Relaxed structures: F-43m BAs(100) on Fm-3m CaO(100)

4 cells of BAs(100) on 4 of CaO(100), with [011] along [011]; the film is strained by +0.3% and +0.3% in the plane and −0.1% along its normal. The learned potential PET-MAD placed the film on the substrate, for up to three pairs of terminations. DFT then relaxed up to 6 Å on each side of the interface, with the rest of the substrate held and the rest of the film rigid, and the same atoms of each slab alone.

The interface (40 As, 40 B, 32 Ca and 32 O atoms), relaxed in r2SCAN+rVV10:
144
Lattice="6.7783 0 0 0 6.7783 0 0 0 56" pbc="T T F"
Ca 1.696 1.692 7.003
Ca 5.085 1.692 7.003
O -0.001 3.386 7.034
O 3.389 3.386 7.034
Ca 1.696 5.081 7.003
Ca 5.085 5.081 7.003
O -0.001 6.775 7.034
O 3.389 6.775 7.034
O 1.694 1.694 9.379
O 5.083 1.694 9.379
Ca 0.001 3.388 9.369
Ca 3.39 3.388 9.369
O 1.694 5.084 9.379
O 5.083 5.084 9.379
Ca 0.001 6.777 9.369
Ca 3.39 6.777 9.369
O 0 0 11.761
O 3.389 0 11.761
Ca 1.695 1.695 11.761
Ca 5.084 1.695 11.761
O 0 3.389 11.761
O 3.389 3.389 11.761
Ca 1.695 5.084 11.761
Ca 5.084 5.084 11.761
Ca 0 0 14.157
Ca 3.389 0 14.157
O 1.695 1.695 14.157
O 5.084 1.695 14.157
Ca 0 3.389 14.157
Ca 3.389 3.389 14.157
O 1.695 5.084 14.157
O 5.084 5.084 14.157
O 0 0 16.554
O 3.389 0 16.554
Ca 1.695 1.695 16.554
Ca 5.084 1.695 16.554
O 0 3.389 16.554
O 3.389 3.389 16.554
Ca 1.695 5.084 16.554
Ca 5.084 5.084 16.554
Ca 0 0 18.951
Ca 3.389 0 18.951
O 1.695 1.695 18.951
O 5.084 1.695 18.951
Ca 0 3.389 18.951
Ca 3.389 3.389 18.951
O 1.695 5.084 18.951
O 5.084 5.084 18.951
Ca 1.721 1.695 21.288
Ca 5.057 1.695 21.288
O 0 3.408 21.346
O 0 6.76 21.346
O 3.389 3.442 21.378
Ca 1.692 5.084 21.366
Ca 5.086 5.084 21.366
O 3.389 6.727 21.378
O 1.737 1.695 23.489
O 5.041 1.695 23.489
Ca 0 0.191 23.715
Ca 0 3.2 23.715
Ca 3.389 0.116 23.87
Ca 3.389 3.275 23.871
O 1.606 5.085 23.875
O 5.172 5.085 23.875
B 1.014 5.085 25.228
B 5.764 5.085 25.228
As 1.624 3.401 26.481
As 5.153 3.401 26.482
As 1.625 6.769 26.481
As 5.153 6.769 26.481
B 3.389 3.445 27.613
B 3.389 6.725 27.613
B 0 3.394 27.73
B 0 6.776 27.729
As 3.389 1.696 28.812
As 0 1.696 28.907
As 0 5.085 28.928
As 3.389 5.085 28.884
B 1.706 1.696 30.06
B 5.073 1.696 30.06
B 1.7 5.085 30.085
B 5.078 5.085 30.085
As 1.695 0.002 31.268
As 5.084 0.002 31.268
As 1.695 3.391 31.268
As 5.084 3.391 31.268
B 0 0.002 32.462
B 3.389 0.002 32.462
B 0 3.391 32.462
B 3.389 3.391 32.462
As 0 1.696 33.656
As 3.389 1.696 33.656
As 0 5.085 33.656
As 3.389 5.085 33.656
B 1.695 1.696 34.85
B 5.084 1.696 34.85
B 1.695 5.085 34.85
B 5.084 5.085 34.85
As 1.695 0.002 36.044
As 5.084 0.002 36.044
As 1.695 3.391 36.044
As 5.084 3.391 36.044
B 0 0.002 37.239
B 3.389 0.002 37.239
B 0 3.391 37.239
B 3.389 3.391 37.239
As 0 1.696 38.433
As 3.389 1.696 38.433
As 0 5.085 38.433
As 3.389 5.085 38.433
B 1.695 1.696 39.627
B 5.084 1.696 39.627
B 1.695 5.085 39.627
B 5.084 5.085 39.627
As 1.695 0.002 40.821
As 5.084 0.002 40.821
As 1.695 3.391 40.821
As 5.084 3.391 40.821
B 0 0.002 42.015
B 3.389 0.002 42.015
B 0 3.391 42.015
B 3.389 3.391 42.015
As 0 1.696 43.21
As 3.389 1.696 43.21
As 0 5.085 43.21
As 3.389 5.085 43.21
B 1.696 1.694 44.379
B 5.084 1.695 44.405
B 1.695 5.085 44.357
B 5.085 5.083 44.455
As 1.698 3.413 45.531
As 1.698 6.76 45.534
As 5.086 0.045 45.643
As 5.087 3.349 45.644
B 0.062 0.114 46.772
B 3.333 0.115 46.773
B 0.063 3.272 46.771
B 3.331 3.271 46.772
As 0.06 5.085 47.925
As 3.332 5.086 47.924
As 0.381 1.695 48.103
As 3.013 1.694 48.109
B 5.084 5.088 48.735
B 1.696 5.085 49.034

The strained slab of F-43m BAs(100) alone (40 As and 40 B atoms), relaxed in r2SCAN+rVV10:
80
Lattice="6.7783 0 0 0 6.7783 0 0 0 38.4" pbc="T T F"
B 0.845 5.087 7.575
B 5.934 5.087 7.575
As 1.66 0.048 8.19
As 5.119 0.047 8.191
As 1.66 3.348 8.19
As 5.118 3.349 8.191
B 3.389 3.421 9.354
B 3.389 6.754 9.354
B 0 0.016 9.457
B 0 3.38 9.457
As 3.389 1.698 10.575
As 3.389 5.087 10.604
As -0.001 1.698 10.666
As 6.778 5.087 10.675
B 1.707 1.698 11.813
B 5.071 1.698 11.813
B 1.702 5.087 11.824
B 5.075 5.087 11.824
As 1.694 0.003 13.015
As 5.083 0.003 13.015
As 1.694 3.393 13.015
As 5.083 3.393 13.015
B 3.388 0.003 14.21
B 6.777 0.003 14.21
B 3.388 3.393 14.21
B 6.777 3.393 14.21
As 3.388 1.698 15.404
As 6.777 1.698 15.404
As 3.388 5.087 15.404
As 6.777 5.087 15.404
B 1.694 1.698 16.598
B 5.083 1.698 16.598
B 1.694 5.087 16.598
B 5.083 5.087 16.598
As 1.694 0.003 17.792
As 5.083 0.003 17.792
As 1.694 3.393 17.792
As 5.083 3.393 17.792
B 3.388 0.003 18.986
B 6.777 0.003 18.986
B 3.388 3.393 18.986
B 6.777 3.393 18.986
As 3.388 1.698 20.18
As 6.777 1.698 20.18
As 3.388 5.087 20.18
As 6.777 5.087 20.18
B 1.694 1.698 21.375
B 5.083 1.698 21.375
B 1.694 5.087 21.375
B 5.083 5.087 21.375
As 1.694 0.003 22.569
As 5.083 0.003 22.569
As 1.694 3.393 22.569
As 5.083 3.393 22.569
B 3.388 0.003 23.763
B 6.777 0.003 23.763
B 3.388 3.393 23.763
B 6.777 3.393 23.763
As 3.388 1.698 24.957
As 6.777 1.698 24.957
As 3.388 5.087 24.957
As 6.777 5.087 24.957
B 1.695 1.696 26.126
B 1.694 5.087 26.105
B 5.083 1.697 26.153
B 5.084 5.085 26.202
As 1.697 3.415 27.279
As 1.697 6.762 27.282
As 5.085 0.047 27.39
As 5.086 3.351 27.392
B 0.061 0.116 28.52
B 3.332 0.117 28.521
B 0.062 3.274 28.518
B 3.33 3.273 28.52
As 0.059 5.087 29.672
As 3.332 5.088 29.672
As 0.38 1.697 29.851
As 3.012 1.696 29.857
B 5.083 5.09 30.482
B 1.695 5.087 30.781

The interface (40 As, 40 B, 32 Ca and 32 O atoms), relaxed in r2SCAN+rVV10:
144
Lattice="6.7783 0 0 0 6.7783 0 0 0 56" pbc="T T F"
Ca 1.696 1.692 6.662
Ca 5.085 1.692 6.662
O -0.001 3.386 6.693
O 3.389 3.386 6.693
Ca 1.696 5.081 6.662
Ca 5.085 5.081 6.662
O -0.001 6.775 6.693
O 3.389 6.775 6.693
O 1.694 1.694 9.038
O 5.083 1.694 9.038
Ca 0.001 3.388 9.028
Ca 3.39 3.388 9.028
O 1.694 5.084 9.038
O 5.083 5.084 9.038
Ca 0.001 6.777 9.028
Ca 3.39 6.777 9.028
O 0 0 11.42
O 3.389 0 11.42
Ca 1.695 1.695 11.42
Ca 5.084 1.695 11.42
O 0 3.389 11.42
O 3.389 3.389 11.42
Ca 1.695 5.084 11.42
Ca 5.084 5.084 11.42
Ca 0 0 13.816
Ca 3.389 0 13.816
O 1.695 1.695 13.816
O 5.084 1.695 13.816
Ca 0 3.389 13.816
Ca 3.389 3.389 13.816
O 1.695 5.084 13.816
O 5.084 5.084 13.816
O 0 0 16.213
O 3.389 0 16.213
Ca 1.695 1.695 16.213
Ca 5.084 1.695 16.213
O 0 3.389 16.213
O 3.389 3.389 16.213
Ca 1.695 5.084 16.213
Ca 5.084 5.084 16.213
Ca 0 0 18.609
Ca 3.389 0 18.609
O 1.695 1.695 18.609
O 5.084 1.695 18.609
Ca 0 3.389 18.609
Ca 3.389 3.389 18.609
O 1.695 5.084 18.609
O 5.084 5.084 18.609
Ca 5.084 5.063 20.946
O 0.006 0.026 21.027
O 3.384 0.026 21.027
Ca 1.695 1.715 21.018
Ca 5.084 1.719 21.009
O 0.006 3.372 21.009
O 3.384 3.372 21.009
Ca 1.695 5.061 20.97
O 1.696 5.065 23.24
O 5.085 5.084 23.158
O 1.696 1.833 23.443
O 5.085 1.894 23.388
Ca 3.398 6.606 23.379
Ca 6.771 6.606 23.38
Ca 3.401 3.52 23.528
Ca 6.768 3.521 23.529
As 5.085 1.258 25.229
As 1.696 1.219 25.307
B 3.409 1.824 26.293
B 6.763 1.824 26.293
B 4.282 5.164 26.637
B 5.891 5.163 26.637
As 3.468 0.056 27.523
As 6.704 0.056 27.523
As 3.457 3.494 27.478
As 6.715 3.494 27.478
B 1.697 0.056 28.649
B 1.697 3.519 28.621
B 5.086 0.156 28.809
B 5.086 3.408 28.773
As 1.697 1.792 29.844
As 1.697 5.168 29.886
As 5.086 5.164 29.914
As 5.086 1.789 29.99
B 0.002 1.784 31.103
B 3.392 1.784 31.103
B 0.002 5.173 31.103
B 3.392 5.173 31.103
As 0.002 0.089 32.297
As 3.392 0.089 32.297
As 0.002 3.478 32.297
As 3.392 3.478 32.297
B 1.697 0.089 33.491
B 5.086 0.089 33.491
B 1.697 3.478 33.491
B 5.086 3.478 33.491
As 1.697 1.784 34.685
As 5.086 1.784 34.685
As 1.697 5.173 34.685
As 5.086 5.173 34.685
B 0.002 1.784 35.88
B 3.392 1.784 35.88
B 0.002 5.173 35.88
B 3.392 5.173 35.88
As 0.002 0.089 37.074
As 3.392 0.089 37.074
As 0.002 3.478 37.074
As 3.392 3.478 37.074
B 1.697 0.089 38.268
B 5.086 0.089 38.268
B 1.697 3.478 38.268
B 5.086 3.478 38.268
As 1.697 1.784 39.462
As 5.086 1.784 39.462
As 1.697 5.173 39.462
As 5.086 5.173 39.462
B 0.002 1.784 40.656
B 3.392 1.784 40.656
B 0.002 5.173 40.656
B 3.392 5.173 40.656
As 0.002 0.089 41.85
As 3.392 0.089 41.85
As 0.002 3.478 41.85
As 3.392 3.478 41.85
B 1.697 0.089 43.045
B 5.086 0.089 43.045
B 1.697 3.478 43.045
B 5.086 3.478 43.045
As 1.689 1.786 44.18
As 5.101 1.785 44.18
As 1.682 5.176 44.288
As 5.104 5.175 44.288
B 3.397 1.784 45.288
B 0.006 1.783 45.35
B 3.393 5.173 45.472
B 0.004 5.175 45.585
As 3.393 0.146 46.589
As 3.394 3.427 46.587
As 0.005 0.201 46.73
As 0.007 3.373 46.723
B 1.766 0.808 47.599
B 5.021 0.797 47.598
B 1.766 2.76 47.598
B 5.024 2.774 47.598
As 2.146 1.785 49.349
As 4.654 1.788 49.343

The strained slab of F-43m BAs(100) alone (40 As and 40 B atoms), relaxed in r2SCAN+rVV10:
80
Lattice="6.7783 0 0 0 6.7783 0 0 0 38.4" pbc="T T F"
As 5.093 1.123 7.189
As 1.704 1.246 7.277
B 3.416 1.782 8.249
B 6.771 1.781 8.249
B 4.265 5.227 8.751
B 5.915 5.227 8.751
As 3.439 3.482 9.422
As 6.743 3.482 9.421
As 3.415 0.115 9.533
As 6.762 0.115 9.534
B 1.701 3.537 10.593
B 1.7 0.079 10.696
B 5.09 3.493 10.716
B 5.089 0.183 10.786
As 1.7 1.823 11.846
As 5.089 1.843 11.94
As 1.7 5.18 11.877
As 5.09 5.207 11.904
B 0.006 1.817 13.085
B 3.395 1.817 13.085
B 0.006 5.206 13.085
B 3.395 5.206 13.085
As 0.006 0.122 14.28
As 3.395 0.122 14.28
As 0.006 3.512 14.28
As 3.395 3.512 14.28
B 1.7 0.122 15.474
B 5.089 0.122 15.474
B 1.7 3.512 15.474
B 5.089 3.512 15.474
As 1.7 1.817 16.668
As 5.089 1.817 16.668
As 1.7 5.206 16.668
As 5.089 5.206 16.668
B 0.006 1.817 17.862
B 3.395 1.817 17.862
B 0.006 5.206 17.862
B 3.395 5.206 17.862
As 0.006 0.122 19.056
As 3.395 0.122 19.056
As 0.006 3.512 19.056
As 3.395 3.512 19.056
B 1.7 0.122 20.25
B 5.089 0.122 20.25
B 1.7 3.512 20.25
B 5.089 3.512 20.25
As 1.7 1.817 21.445
As 5.089 1.817 21.445
As 1.7 5.206 21.445
As 5.089 5.206 21.445
B 0.006 1.817 22.639
B 3.395 1.817 22.639
B 0.006 5.206 22.639
B 3.395 5.206 22.639
As 0.006 0.122 23.833
As 3.395 0.122 23.833
As 0.006 3.512 23.833
As 3.395 3.512 23.833
B 1.7 0.122 25.027
B 5.089 0.122 25.027
B 1.7 3.512 25.027
B 5.089 3.512 25.027
As 1.692 1.819 26.163
As 5.105 1.819 26.162
As 1.686 5.21 26.27
As 5.107 5.209 26.27
B 0.009 1.816 27.332
B 3.4 1.818 27.27
B 3.396 5.207 27.455
B 0.008 5.208 27.568
As 3.396 0.179 28.571
As 3.397 3.461 28.57
As 0.008 0.234 28.712
As 0.01 3.406 28.706
B 1.77 0.841 29.581
B 5.024 0.83 29.581
B 1.769 2.794 29.58
B 5.028 2.807 29.581
As 2.149 1.819 31.332
As 4.657 1.821 31.325
